Relaxed structures from a DFT study of interstitial H next to interstitial H in ZrO2 (P21/c)

They can include metastable forms and reference structures, such as a clean host or a free molecule. Learned potentials proposed many of the starting structures, and made any amorphous part.

A periodic cell (H2O96Zr48, charge +2), relaxed in HSE06:
146
Lattice="-4.2653 -10.3944 -5.2491 4.2653 -10.3944 5.2491 -11.1837 5.1972 5.2491" pbc="T T T"
Zr -3.366 -10.192 -3.708
O -4.938 -9.056 -2.737
O -4.478 -11.732 -2.511
O -4.484 -6.528 -2.51
O -2.602 -14.712 -1.832
O -7.766 -9.504 -1.825
O -2.61 -9.512 -1.825
O -2.616 -4.321 -1.841
Zr -6.049 -10.596 -1.54
Zr -6.05 -5.409 -1.52
Zr -3.782 -13.214 -1.12
Zr -8.961 -8.012 -1.098
Zr -3.802 -8.005 -1.108
O -2.08 -17.314 -0.799
O -7.216 -12.117 -0.788
O -2.081 -12.12 -0.805
O -12.398 -6.906 -0.81
O -7.249 -6.905 -0.794
O -2.081 -6.903 -0.816
O -0.292 -19.562 -0.098
O -5.392 -14.299 -0.11
O -0.234 -14.348 -0.116
O -10.527 -9.133 -0.116
O -5.372 -9.115 -0.115
O -0.225 -9.137 -0.118
O -10.558 -3.922 -0.126
O -5.394 -3.929 -0.115
O -0.235 -3.946 -0.119
O -4.858 -11.62 0.099
O -10.073 -6.457 0.116
O -4.915 -6.447 0.119
O -3.07 -13.868 0.8
O -8.201 -8.684 0.81
O -3.039 -8.652 0.788
O -13.384 -3.473 0.788
O -8.222 -3.474 0.796
O -3.069 -3.49 0.816
Zr -1.368 -17.968 1.12
Zr -1.34 -12.781 1.102
Zr -6.316 -12.71 1.077
Zr -11.638 -7.579 1.098
Zr -6.485 -7.566 1.084
Zr -1.325 -7.561 1.095
Zr -6.497 -2.372 1.09
Zr -1.348 -2.388 1.108
Zr -11.629 -2.42 1.157
H -8.655 -12.948 1.418
Zr -4.251 -15.368 1.534
Zr 0.89 -15.381 1.526
Zr -9.39 -10.169 1.524
Zr 0.885 -10.184 1.525
Zr -4.195 -10.135 1.518
Zr -9.39 -4.992 1.528
Zr -4.253 -4.983 1.537
Zr 0.9 -4.984 1.52
Zr -4.253 0.229 1.521
O -2.548 -16.47 1.832
O -7.669 -11.314 1.819
O -2.516 -11.264 1.819
O -12.833 -6.086 1.825
O -7.677 -6.074 1.824
O -2.535 -6.072 1.841
O -7.693 -0.881 1.827
O -2.541 -0.882 1.826
O -0.682 -14.261 2.509
O -5.833 -14.21 2.512
O -10.95 -9.07 2.508
O -5.821 -9.059 2.509
O -0.674 -9.052 2.503
O -10.968 -3.869 2.512
O -0.666 -3.866 2.51
O -5.822 -3.849 2.507
O -5.825 1.342 2.508
O -5.384 -16.915 2.742
O -10.501 -11.775 2.737
O -5.317 -11.699 2.723
O -0.211 -11.736 2.747
O -10.509 -6.538 2.741
O -5.361 -6.53 2.748
O -0.203 -6.527 2.74
O -10.512 -1.347 2.743
O -5.365 -1.327 2.738
O -8.665 -14.671 3.43
O -3.508 -14.704 3.428
O -3.487 -9.488 3.418
O 1.631 -9.523 3.43
O -8.64 -4.315 3.423
O -8.656 0.878 3.425
O -8.641 -9.569 3.454
O -3.515 -4.31 3.493
Zr -6.944 -15.815 3.726
Zr -12.083 -10.616 3.715
Zr -1.77 -10.603 3.724
Zr -6.858 -10.518 3.677
Zr -12.081 -5.425 3.728
Zr -6.932 -5.416 3.726
Zr -1.775 -5.406 3.724
Zr -12.081 -0.213 3.712
Zr -6.944 -0.204 3.721
H -7.679 -13.037 3.831
Zr 0.455 -8.006 4.147
Zr -4.705 -2.776 4.093
Zr -10.018 -13.275 4.172
Zr -4.676 -13.205 4.161
Zr 0.44 -13.226 4.154
Zr -9.849 -8.02 4.153
Zr -4.667 -7.99 4.161
Zr -9.837 -2.824 4.159
Zr -9.849 2.37 4.165
O -8.059 -12.273 4.298
O -8.128 -6.927 4.436
O -2.987 -12.089 4.453
O 2.154 -12.136 4.461
O -2.969 -6.901 4.46
O -8.112 -1.722 4.454
O -6.25 -9.116 5.124
O -1.12 -9.114 5.132
O -6.205 -3.946 5.149
O -5.864 -11.644 5.349
O -10.942 -11.686 5.36
O -0.66 -11.651 5.367
O -10.948 -6.476 5.366
O -5.819 -6.475 5.375
O -0.65 -6.44 5.365
O -10.939 -1.267 5.364
O -5.776 -1.274 5.375
O -10.962 3.919 5.365
O -9.099 -8.69 6.039
O -9.082 -3.501 6.045
O -9.085 1.709 6.044
O -3.941 -8.663 6.062
O 1.196 -8.667 6.054
O -4.009 -3.317 6.201
Zr -7.401 -7.6 6.338
Zr -2.219 -7.571 6.346
Zr -7.393 -2.385 6.337
Zr -5.137 -10.174 6.773
Zr -5.21 -5.072 6.822
O -8.553 -11.28 7.006
O -3.428 -6.022 7.045
O -8.581 -6.102 7.08
O -8.56 -0.887 7.07
O -6.708 -9.06 7.751
O -6.752 -3.892 7.776
O -6.247 -6.531 7.989
Zr -7.874 -5.456 8.981

A periodic cell (H2O96Zr48), relaxed in HSE06:
146
Lattice="-4.2653 -10.3944 -5.2491 4.2653 -10.3944 5.2491 -11.1837 5.1972 5.2491" pbc="T T T"
Zr -3.393 -10.174 -3.691
O -4.946 -9.059 -2.736
O -4.496 -11.723 -2.495
O -4.475 -6.532 -2.503
O -2.606 -14.689 -1.836
O -7.763 -9.494 -1.83
O -2.611 -9.504 -1.828
O -2.609 -4.299 -1.829
Zr -6.062 -10.613 -1.516
Zr -6.046 -5.417 -1.524
Zr -3.808 -13.21 -1.096
Zr -8.966 -8.011 -1.095
Zr -3.808 -8.013 -1.094
O -12.335 -7.058 -0.889
O -2.103 -17.293 -0.787
O -7.256 -12.096 -0.787
O -2.116 -12.086 -0.754
O -7.253 -6.898 -0.788
O -2.1 -6.901 -0.793
O -0.232 -19.526 -0.115
O -5.377 -14.325 -0.125
O -0.231 -14.321 -0.123
O -10.52 -9.147 -0.111
O -5.38 -9.129 -0.117
O -0.232 -9.135 -0.127
O -10.467 -3.877 -0.14
O -5.371 -3.932 -0.12
O -0.238 -3.938 -0.116
O -4.926 -11.658 0.127
O -10.08 -6.453 0.121
O -4.92 -6.462 0.121
H -12.4 -5.476 0.11
H -12.189 -4.768 0.196
O -3.048 -13.893 0.79
O -8.2 -8.691 0.793
O -3.049 -8.691 0.793
O -8.171 -3.496 0.792
O -3.048 -3.489 0.795
O -13.396 -3.423 0.84
Zr -1.342 -17.968 1.1
Zr -6.491 -12.777 1.099
Zr -1.345 -12.771 1.107
Zr -11.642 -7.619 1.097
Zr -6.493 -7.577 1.098
Zr -1.34 -7.579 1.097
Zr -6.479 -2.377 1.102
Zr -1.34 -2.377 1.1
Zr -11.633 -2.342 1.108
Zr -4.247 -15.375 1.522
Zr 0.896 -15.363 1.527
Zr -9.394 -10.184 1.526
Zr -4.25 -10.175 1.53
Zr 0.9 -10.177 1.527
Zr -9.392 -4.97 1.512
Zr -4.247 -4.977 1.526
Zr 0.892 -4.983 1.526
Zr -4.251 0.224 1.53
O -2.538 -16.487 1.836
O -7.69 -11.293 1.838
O -2.547 -11.292 1.849
O -7.694 -6.094 1.835
O -2.54 -6.093 1.832
O -7.684 -0.894 1.829
O -2.544 -0.89 1.836
O -12.923 -6.2 1.903
O -5.817 -14.264 2.495
O -0.67 -14.257 2.507
O -10.972 -9.068 2.5
O -5.821 -9.06 2.505
O -0.67 -9.06 2.503
O -10.989 -3.877 2.476
O -5.818 -3.865 2.507
O -0.67 -3.86 2.504
O -5.829 1.335 2.51
O -5.352 -16.928 2.741
O -10.514 -11.726 2.75
O -5.363 -11.728 2.746
O -0.212 -11.727 2.747
O -10.525 -6.537 2.737
O -5.364 -6.531 2.745
O -0.214 -6.533 2.746
O -10.519 -1.344 2.744
O -5.36 -1.335 2.748
O -8.641 -14.662 3.387
O -3.481 -14.691 3.409
O -8.643 -9.499 3.416
O -3.493 -9.496 3.421
O 1.658 -9.5 3.417
O -8.651 -4.306 3.409
O -3.489 -4.303 3.413
O -8.671 0.834 3.424
Zr -6.932 -15.803 3.705
Zr -12.088 -10.611 3.725
Zr -6.929 -10.607 3.725
Zr -1.779 -10.607 3.727
Zr -12.089 -5.437 3.723
Zr -6.936 -5.417 3.72
Zr -1.784 -5.416 3.723
Zr -12.085 -0.214 3.729
Zr -6.939 -0.228 3.725
Zr -4.67 -13.202 4.142
Zr -9.841 -8.012 4.149
Zr -9.848 -2.826 4.148
Zr -9.84 2.361 4.137
Zr -9.85 -13.194 4.157
Zr 0.46 -13.208 4.154
Zr -4.693 -8.01 4.152
Zr 0.458 -8.016 4.152
Zr -4.695 -2.821 4.15
O -8.133 -12.091 4.466
O -2.97 -12.087 4.468
O 2.173 -12.097 4.462
O -8.138 -6.896 4.459
O -2.983 -6.9 4.46
O -8.134 -1.721 4.457
O -6.266 -9.118 5.126
O -1.115 -9.124 5.133
O -6.268 -3.935 5.129
O -0.643 -11.653 5.372
O -10.962 -11.647 5.369
O -5.799 -11.635 5.37
O -10.956 -6.463 5.369
O -5.807 -6.458 5.366
O -0.654 -6.46 5.368
O -10.955 -1.269 5.369
O -5.808 -1.273 5.374
O -10.936 3.934 5.371
O -9.087 -8.682 6.04
O 1.216 -8.688 6.042
O -9.089 -3.498 6.037
O -3.933 -3.494 6.029
O -9.084 1.679 6.03
O -3.938 -8.68 6.051
Zr -7.374 -7.574 6.347
Zr -7.382 -2.382 6.349
Zr -2.226 -7.571 6.353
Zr -5.127 -10.173 6.773
Zr -5.141 -4.969 6.769
O -8.567 -11.258 7.082
O -8.575 -6.091 7.086
O -3.42 -6.072 7.072
O -8.581 -0.901 7.088
O -6.706 -9.058 7.751
O -6.715 -3.861 7.755
O -6.241 -6.529 7.994
Zr -7.812 -5.415 8.974

A periodic cell (H2O96Zr48, charge +2), relaxed in DD-r2SCAN (20.6% exact exchange):
146
Lattice="-4.2734 -10.3983 -5.2344 4.2734 -10.3983 5.2344 -11.1317 5.1992 5.2344" pbc="T T T"
Zr -3.373 -10.201 -3.698
O -4.942 -9.057 -2.723
O -4.468 -11.739 -2.509
O -4.475 -6.532 -2.508
O -2.621 -14.745 -1.802
O -7.77 -9.534 -1.798
O -2.628 -9.54 -1.797
O -2.633 -4.348 -1.813
Zr -6.037 -10.595 -1.535
Zr -6.039 -5.405 -1.515
Zr -3.777 -13.215 -1.116
Zr -8.942 -8.01 -1.094
Zr -3.798 -8.003 -1.104
O -2.057 -17.349 -0.82
O -2.059 -12.151 -0.824
O -7.185 -12.144 -0.803
O -12.349 -6.934 -0.829
O -7.214 -6.934 -0.814
O -2.06 -6.932 -0.835
O -0.296 -19.57 -0.091
O -0.242 -14.355 -0.108
O -5.383 -14.309 -0.104
O -10.505 -9.139 -0.108
O -5.365 -9.122 -0.109
O -0.234 -9.142 -0.11
O -10.536 -3.926 -0.118
O -5.387 -3.934 -0.107
O -0.242 -3.949 -0.111
O -4.841 -11.624 0.094
O -10.036 -6.457 0.11
O -4.894 -6.448 0.113
O -3.079 -13.845 0.822
O -8.193 -8.662 0.831
O -3.048 -8.628 0.81
O -13.356 -3.452 0.805
O -3.076 -3.465 0.837
O -8.215 -3.449 0.817
Zr -1.359 -17.979 1.118
Zr -1.331 -12.791 1.1
Zr -6.296 -12.719 1.075
Zr -11.6 -7.586 1.096
Zr -6.462 -7.574 1.083
Zr -1.316 -7.57 1.093
Zr -6.473 -2.379 1.089
Zr -1.339 -2.394 1.106
Zr -11.592 -2.424 1.155
H -8.65 -12.943 1.427
Zr -4.236 -15.379 1.53
Zr 0.892 -15.392 1.522
Zr -9.361 -10.177 1.521
Zr 0.886 -10.193 1.522
Zr -4.179 -10.144 1.514
Zr -9.36 -4.998 1.524
Zr -4.237 -4.991 1.533
Zr 0.902 -4.992 1.517
Zr -4.236 0.223 1.517
O -2.516 -16.449 1.804
O -7.626 -11.294 1.798
O -2.483 -11.243 1.792
O -12.772 -6.062 1.8
O -7.63 -6.05 1.797
O -2.503 -6.049 1.815
O -7.647 -0.856 1.8
O -2.508 -0.857 1.799
O -0.678 -14.264 2.509
O -5.818 -14.212 2.514
O -10.918 -9.071 2.508
O -5.802 -9.059 2.509
O -0.67 -9.053 2.503
O -10.935 -3.868 2.513
O -0.661 -3.865 2.51
O -5.803 -3.849 2.507
O -5.806 1.344 2.508
O -5.351 -16.924 2.728
O -10.45 -11.783 2.723
O -5.287 -11.706 2.711
O -0.193 -11.743 2.733
O -10.462 -6.542 2.728
O -5.328 -6.535 2.735
O -0.185 -6.532 2.727
O -10.465 -1.349 2.729
O -5.333 -1.33 2.724
O -8.642 -14.7 3.439
O -3.506 -14.736 3.442
O 1.62 -9.553 3.444
O -3.484 -9.52 3.432
O -8.621 -4.342 3.436
O -8.638 0.852 3.439
O -8.623 -9.597 3.469
O -3.509 -4.336 3.505
Zr -6.907 -15.818 3.716
Zr -12.032 -10.616 3.706
Zr -1.749 -10.602 3.715
Zr -6.829 -10.52 3.672
Zr -12.032 -5.421 3.719
Zr -6.896 -5.413 3.716
Zr -1.755 -5.404 3.715
Zr -12.031 -0.207 3.703
Zr -6.908 -0.199 3.712
H -7.619 -13.051 3.809
Zr 0.453 -13.226 4.143
Zr -9.806 -8.017 4.142
Zr -4.64 -7.99 4.149
Zr 0.468 -8.004 4.136
Zr -9.795 -2.819 4.147
Zr -4.676 -2.774 4.082
Zr -9.972 -13.276 4.162
Zr -4.648 -13.205 4.151
Zr -9.806 2.376 4.153
O -8.009 -12.294 4.268
O 2.185 -12.167 4.426
O -2.942 -12.121 4.419
O -8.069 -6.955 4.403
O -2.925 -6.932 4.425
O -8.053 -1.749 4.419
O -6.22 -9.122 5.117
O -1.105 -9.121 5.125
O -6.174 -3.947 5.142
O -10.885 -11.686 5.34
O -0.63 -11.654 5.346
O -5.821 -11.649 5.329
O -10.89 -6.475 5.346
O -0.621 -6.441 5.345
O -10.881 -1.264 5.343
O -10.903 3.924 5.345
O -5.775 -6.474 5.354
O -5.732 -1.272 5.355
O -9.07 -8.665 6.046
O -3.926 -8.641 6.068
O 1.196 -8.644 6.061
O -9.053 -3.475 6.052
O -9.054 1.736 6.05
O -3.986 -3.302 6.203
Zr -7.354 -7.607 6.322
Zr -2.188 -7.58 6.329
Zr -7.347 -2.392 6.32
Zr -5.098 -10.184 6.755
Zr -5.166 -5.077 6.799
O -8.486 -11.26 6.966
O -8.511 -6.077 7.039
O -3.371 -5.999 7.002
O -8.488 -0.86 7.029
O -6.667 -9.061 7.736
O -6.708 -3.89 7.759
O -6.192 -6.537 7.962
Zr -7.815 -5.452 8.957

A periodic cell (H2O96Zr48), relaxed in DD-r2SCAN (20.6% exact exchange):
146
Lattice="-4.2734 -10.3983 -5.2344 4.2734 -10.3983 5.2344 -11.1317 5.1992 5.2344" pbc="T T T"
Zr -3.397 -10.184 -3.679
O -4.948 -9.062 -2.724
O -4.488 -11.731 -2.494
O -4.465 -6.538 -2.503
O -2.62 -14.716 -1.813
O -7.766 -9.523 -1.805
O -2.626 -9.528 -1.803
O -2.626 -4.327 -1.804
Zr -6.049 -10.612 -1.513
Zr -6.034 -5.415 -1.521
Zr -3.803 -13.21 -1.093
Zr -8.947 -8.01 -1.093
Zr -3.802 -8.011 -1.092
O -12.291 -7.071 -0.905
O -2.082 -17.323 -0.807
O -7.22 -12.125 -0.808
O -2.099 -12.112 -0.762
O -7.219 -6.926 -0.808
O -2.08 -6.928 -0.812
O -0.237 -19.536 -0.11
O -5.368 -14.333 -0.121
O -0.238 -14.329 -0.117
O -10.498 -9.153 -0.107
O -5.372 -9.135 -0.111
O -0.239 -9.14 -0.12
O -10.447 -3.884 -0.136
O -5.364 -3.937 -0.114
O -0.245 -3.942 -0.112
O -4.905 -11.661 0.12
O -10.048 -6.453 0.113
O -4.899 -6.463 0.113
H -12.399 -5.479 0.089
H -12.159 -4.795 0.211
O -3.054 -13.876 0.81
O -8.193 -8.669 0.812
O -3.055 -8.671 0.811
O -8.166 -3.472 0.812
O -3.053 -3.466 0.813
O -13.365 -3.413 0.852
Zr -1.332 -17.981 1.096
Zr -6.468 -12.788 1.094
Zr -1.335 -12.782 1.106
Zr -11.605 -7.625 1.094
Zr -6.469 -7.586 1.094
Zr -1.33 -7.588 1.094
Zr -11.596 -2.352 1.102
Zr -6.456 -2.384 1.097
Zr -1.33 -2.383 1.096
Zr -4.23 -15.387 1.516
Zr 0.899 -15.376 1.521
Zr -9.364 -10.193 1.52
Zr -4.234 -10.185 1.525
Zr 0.902 -10.187 1.522
Zr -9.361 -4.978 1.507
Zr -4.23 -4.985 1.52
Zr 0.895 -4.989 1.519
Zr -4.235 0.218 1.524
O -2.506 -16.47 1.81
O -7.645 -11.274 1.81
O -2.516 -11.273 1.825
O -7.647 -6.072 1.807
O -2.507 -6.071 1.804
O -7.637 -0.869 1.801
O -2.513 -0.866 1.807
O -12.875 -6.2 1.901
O -5.797 -14.267 2.492
O -0.665 -14.262 2.506
O -10.939 -9.069 2.498
O -5.802 -9.062 2.503
O -0.666 -9.062 2.502
O -10.958 -3.88 2.473
O -5.799 -3.865 2.505
O -0.665 -3.861 2.501
O -5.81 1.337 2.508
O -5.321 -16.936 2.726
O -10.466 -11.734 2.734
O -5.331 -11.736 2.731
O -0.193 -11.735 2.733
O -10.476 -6.541 2.722
O -5.331 -6.537 2.729
O -0.195 -6.538 2.731
O -10.471 -1.349 2.727
O -5.328 -1.337 2.732
O -8.616 -14.684 3.382
O -3.478 -14.724 3.421
O -8.623 -9.528 3.426
O -3.489 -9.527 3.433
O 1.649 -9.528 3.427
O -8.632 -4.334 3.42
O -3.484 -4.33 3.422
O -8.65 0.813 3.432
Zr -6.895 -15.803 3.688
Zr -12.038 -10.61 3.714
Zr -6.895 -10.608 3.713
Zr -1.759 -10.607 3.717
Zr -12.039 -5.437 3.716
Zr -6.901 -5.414 3.708
Zr -1.763 -5.414 3.711
Zr -12.035 -0.211 3.716
Zr -6.904 -0.223 3.713
Zr -9.807 -13.197 4.143
Zr -4.644 -13.203 4.13
Zr 0.474 -13.209 4.141
Zr -9.799 -8.011 4.137
Zr -4.665 -8.008 4.138
Zr 0.471 -8.014 4.139
Zr -9.805 -2.823 4.134
Zr -4.667 -2.817 4.136
Zr -9.796 2.367 4.123
O -8.077 -12.119 4.434
O -2.926 -12.12 4.433
O 2.203 -12.127 4.427
O -8.08 -6.925 4.424
O -2.94 -6.929 4.424
O -8.076 -1.746 4.421
O -6.236 -9.126 5.117
O -1.099 -9.131 5.124
O -6.238 -3.939 5.118
O -10.903 -11.651 5.347
O -0.614 -11.656 5.349
O -5.755 -11.641 5.346
O -10.896 -6.465 5.348
O -5.763 -6.46 5.342
O -0.625 -6.461 5.346
O -10.895 -1.267 5.346
O -10.875 3.937 5.35
O -5.764 -1.272 5.351
O -9.055 -8.663 6.043
O 1.218 -8.667 6.045
O -9.057 -3.475 6.04
O -3.915 -3.472 6.026
O -9.048 1.699 6.025
O -3.922 -8.659 6.053
Zr -7.328 -7.583 6.328
Zr -2.195 -7.581 6.334
Zr -7.336 -2.388 6.33
Zr -5.102 -4.976 6.746
Zr -5.088 -10.183 6.752
O -8.499 -11.243 7.04
O -8.506 -6.07 7.043
O -3.367 -6.052 7.028
O -8.512 -0.878 7.047
O -6.664 -9.06 7.734
O -6.674 -3.861 7.738
O -6.185 -6.533 7.963
Zr -7.754 -5.413 8.948

A periodic cell (H2O96Zr48, charge +2), relaxed in r2SCAN:
146
Lattice="-4.2817 -10.4501 -5.2588 4.2817 -10.4501 5.2588 -11.1779 5.2251 5.2588" pbc="T T T"
Zr -3.381 -10.247 -3.717
O -4.959 -9.101 -2.737
O -4.477 -11.798 -2.519
O -4.484 -6.566 -2.518
O -2.628 -14.821 -1.806
O -7.795 -9.584 -1.801
O -2.635 -9.591 -1.801
O -2.64 -4.372 -1.818
Zr -6.055 -10.652 -1.539
Zr -6.056 -5.437 -1.52
Zr -3.792 -13.285 -1.123
Zr -8.974 -8.054 -1.102
Zr -3.812 -8.048 -1.111
O -2.064 -17.438 -0.828
O -7.209 -12.207 -0.812
O -2.066 -12.215 -0.832
O -12.392 -6.972 -0.837
O -7.238 -6.971 -0.822
O -2.067 -6.969 -0.842
O -0.301 -19.668 -0.093
O -5.406 -14.38 -0.104
O -0.246 -14.427 -0.11
O -10.546 -9.185 -0.11
O -5.388 -9.168 -0.11
O -0.238 -9.189 -0.111
O -5.409 -3.954 -0.109
O -0.246 -3.97 -0.112
O -10.575 -3.947 -0.119
O -4.854 -11.681 0.095
O -10.069 -6.489 0.112
O -4.908 -6.479 0.114
O -3.091 -13.911 0.83
O -8.223 -8.702 0.839
O -3.06 -8.668 0.819
O -13.405 -3.467 0.813
O -8.245 -3.463 0.826
O -3.087 -3.48 0.844
Zr -1.363 -18.064 1.125
Zr -1.335 -12.851 1.107
Zr -6.317 -12.779 1.083
Zr -11.64 -7.62 1.104
Zr -6.484 -7.607 1.09
Zr -1.321 -7.603 1.101
Zr -6.495 -2.386 1.096
Zr -1.343 -2.401 1.113
Zr -11.633 -2.432 1.161
H -8.686 -13.001 1.433
Zr -4.255 -15.451 1.536
Zr 0.892 -15.465 1.526
Zr -9.397 -10.224 1.525
Zr -4.197 -10.191 1.52
Zr 0.885 -10.24 1.527
Zr -9.397 -5.018 1.529
Zr -4.255 -5.011 1.538
Zr 0.901 -5.012 1.522
Zr -4.255 0.229 1.523
O -2.527 -16.528 1.808
O -7.653 -11.345 1.8
O -2.493 -11.296 1.796
O -12.819 -6.09 1.803
O -7.66 -6.077 1.801
O -2.515 -6.077 1.82
O -7.676 -0.857 1.804
O -2.519 -0.858 1.803
O -5.844 -14.282 2.525
O -0.687 -14.334 2.52
O -10.962 -9.115 2.518
O -5.829 -9.103 2.52
O -0.679 -9.097 2.514
O -10.981 -3.886 2.524
O -5.831 -3.868 2.517
O -0.671 -3.883 2.521
O -5.834 1.352 2.519
O -5.37 -17.009 2.743
O -10.488 -11.842 2.735
O -5.304 -11.765 2.726
O -0.194 -11.802 2.747
O -10.499 -6.575 2.742
O -5.347 -6.569 2.748
O -0.186 -6.565 2.741
O -10.502 -1.356 2.744
O -5.352 -1.338 2.737
O -8.679 -14.779 3.461
O -3.522 -14.812 3.462
O -8.659 -9.649 3.49
O -3.5 -9.57 3.452
O 1.621 -9.603 3.465
O -8.656 -4.367 3.457
O -3.525 -4.36 3.524
O -8.673 0.853 3.46
Zr -6.936 -15.9 3.735
Zr -12.078 -10.673 3.725
Zr -1.758 -10.659 3.734
Zr -6.855 -10.575 3.691
Zr -12.078 -5.453 3.738
Zr -6.924 -5.444 3.735
Zr -1.765 -5.434 3.735
Zr -12.077 -0.213 3.723
Zr -6.936 -0.205 3.732
H -7.648 -13.123 3.828
Zr -4.699 -2.792 4.1
Zr -10.016 -13.345 4.178
Zr -4.67 -13.275 4.169
Zr 0.448 -13.296 4.16
Zr -9.848 -8.061 4.159
Zr -4.664 -8.034 4.166
Zr 0.462 -8.048 4.154
Zr -9.838 -2.838 4.164
Zr -9.848 2.383 4.171
O -8.043 -12.357 4.285
O -2.957 -12.184 4.435
O 2.187 -12.231 4.442
O -8.103 -6.993 4.418
O -2.941 -6.969 4.441
O -8.088 -1.761 4.435
O -6.252 -9.167 5.141
O -1.119 -9.167 5.148
O -6.206 -3.968 5.165
O -10.926 -11.744 5.365
O -5.845 -11.706 5.355
O -0.635 -11.711 5.372
O -10.932 -6.507 5.372
O -5.799 -6.507 5.379
O -0.627 -6.472 5.371
O -10.924 -1.27 5.37
O -5.757 -1.276 5.38
O -10.945 3.945 5.371
O -9.11 -8.705 6.079
O -3.947 -8.681 6.101
O 1.193 -8.684 6.093
O -9.094 -3.49 6.084
O -9.094 1.747 6.083
O -4.009 -3.316 6.235
Zr -7.387 -7.64 6.354
Zr -2.203 -7.613 6.361
Zr -7.381 -2.399 6.351
Zr -5.127 -10.23 6.784
Zr -5.195 -5.099 6.829
O -8.526 -11.314 6.995
O -3.392 -6.025 7.03
O -8.551 -6.104 7.067
O -8.528 -0.862 7.057
O -6.704 -9.105 7.771
O -6.747 -3.909 7.793
O -6.222 -6.57 8
Zr -7.853 -5.483 9

A periodic cell (H2O96Zr48), relaxed in r2SCAN:
146
Lattice="-4.2817 -10.4501 -5.2588 4.2817 -10.4501 5.2588 -11.1779 5.2251 5.2588" pbc="T T T"
Zr -3.406 -10.231 -3.698
O -4.965 -9.107 -2.738
O -4.498 -11.79 -2.504
O -4.474 -6.572 -2.514
O -2.627 -14.792 -1.817
O -7.791 -9.572 -1.809
O -2.631 -9.578 -1.808
O -2.633 -4.351 -1.808
Zr -6.067 -10.67 -1.518
Zr -6.051 -5.447 -1.526
Zr -3.817 -13.281 -1.1
Zr -8.979 -8.054 -1.1
Zr -3.816 -8.056 -1.099
O -12.333 -7.109 -0.913
O -2.089 -17.412 -0.815
O -7.245 -12.188 -0.817
O -2.105 -12.175 -0.77
O -7.243 -6.964 -0.816
O -2.086 -6.965 -0.82
O -0.241 -19.634 -0.112
O -5.391 -14.406 -0.122
O -0.242 -14.401 -0.119
O -10.539 -9.2 -0.109
O -5.394 -9.181 -0.113
O -0.243 -9.187 -0.121
O -5.386 -3.957 -0.116
O -0.249 -3.962 -0.113
O -10.485 -3.903 -0.138
O -4.919 -11.718 0.122
O -10.081 -6.484 0.116
O -4.913 -6.495 0.115
H -12.434 -5.508 0.1
H -12.221 -4.805 0.198
O -3.066 -13.942 0.819
O -8.223 -8.71 0.82
O -3.066 -8.712 0.819
O -8.195 -3.486 0.82
O -3.065 -3.481 0.821
O -13.412 -3.429 0.859
Zr -1.336 -18.066 1.103
Zr -6.49 -12.847 1.101
Zr -1.34 -12.841 1.113
Zr -11.645 -7.659 1.102
Zr -6.491 -7.619 1.101
Zr -1.334 -7.621 1.101
Zr -11.635 -2.36 1.109
Zr -6.478 -2.391 1.105
Zr -1.335 -2.391 1.103
Zr -4.249 -15.459 1.522
Zr 0.898 -15.448 1.526
Zr -9.401 -10.24 1.525
Zr -4.252 -10.231 1.53
Zr 0.902 -10.233 1.527
Zr -9.398 -4.998 1.512
Zr -4.249 -5.006 1.525
Zr 0.894 -5.01 1.524
Zr -4.254 0.224 1.529
O -2.518 -16.55 1.814
O -7.675 -11.328 1.814
O -2.527 -11.326 1.829
O -7.676 -6.1 1.811
O -2.519 -6.099 1.808
O -7.666 -0.87 1.805
O -2.524 -0.867 1.812
O -12.924 -6.23 1.907
O -5.824 -14.338 2.502
O -0.674 -14.332 2.517
O -10.984 -9.114 2.509
O -5.829 -9.107 2.513
O -0.675 -9.106 2.513
O -11.002 -3.899 2.484
O -5.826 -3.884 2.515
O -0.674 -3.879 2.512
O -5.837 1.345 2.519
O -5.341 -17.021 2.741
O -10.504 -11.792 2.748
O -5.35 -11.795 2.745
O -0.193 -11.794 2.747
O -10.513 -6.575 2.736
O -5.35 -6.57 2.742
O -0.196 -6.571 2.745
O -10.508 -1.356 2.741
O -5.347 -1.345 2.746
O -8.65 -14.755 3.398
O -3.494 -14.8 3.441
O -8.658 -9.578 3.446
O 1.651 -9.579 3.448
O -8.666 -4.358 3.44
O -3.5 -4.354 3.442
O -3.505 -9.576 3.453
O -8.685 0.814 3.452
Zr -6.925 -15.886 3.709
Zr -12.084 -10.668 3.734
Zr -6.922 -10.665 3.733
Zr -1.768 -10.665 3.737
Zr -12.084 -5.469 3.736
Zr -6.928 -5.446 3.728
Zr -1.772 -5.446 3.731
Zr -12.08 -0.217 3.736
Zr -6.931 -0.229 3.732
Zr -4.666 -13.273 4.146
Zr -9.838 2.375 4.141
Zr -9.85 -13.266 4.159
Zr 0.469 -13.279 4.158
Zr -9.84 -8.056 4.154
Zr -4.689 -8.053 4.155
Zr 0.466 -8.059 4.156
Zr -9.848 -2.842 4.151
Zr -4.691 -2.836 4.153
O -2.942 -12.183 4.449
O 2.205 -12.191 4.443
O -8.115 -6.962 4.44
O -2.957 -6.965 4.441
O -8.111 -1.758 4.437
O -8.112 -12.182 4.451
O -6.268 -9.172 5.139
O -1.113 -9.177 5.147
O -6.27 -3.96 5.141
O -10.945 -11.708 5.374
O -5.779 -11.698 5.372
O -0.619 -11.713 5.376
O -10.938 -6.496 5.374
O -5.787 -6.491 5.368
O -0.631 -6.492 5.372
O -10.937 -1.273 5.372
O -5.788 -1.278 5.377
O -10.918 3.957 5.376
O -9.095 -8.704 6.076
O -3.943 -8.7 6.086
O 1.215 -8.708 6.077
O -9.097 -3.49 6.072
O -3.936 -3.488 6.057
O -9.088 1.71 6.058
Zr -7.36 -7.616 6.36
Zr -2.209 -7.614 6.366
Zr -7.369 -2.395 6.361
Zr -5.116 -10.229 6.782
Zr -5.131 -4.995 6.775
O -8.539 -11.297 7.069
O -8.545 -6.097 7.072
O -3.39 -6.081 7.058
O -8.552 -0.88 7.075
O -6.701 -9.104 7.769
O -6.712 -3.879 7.772
O -6.214 -6.566 8.002
Zr -7.791 -5.445 8.992
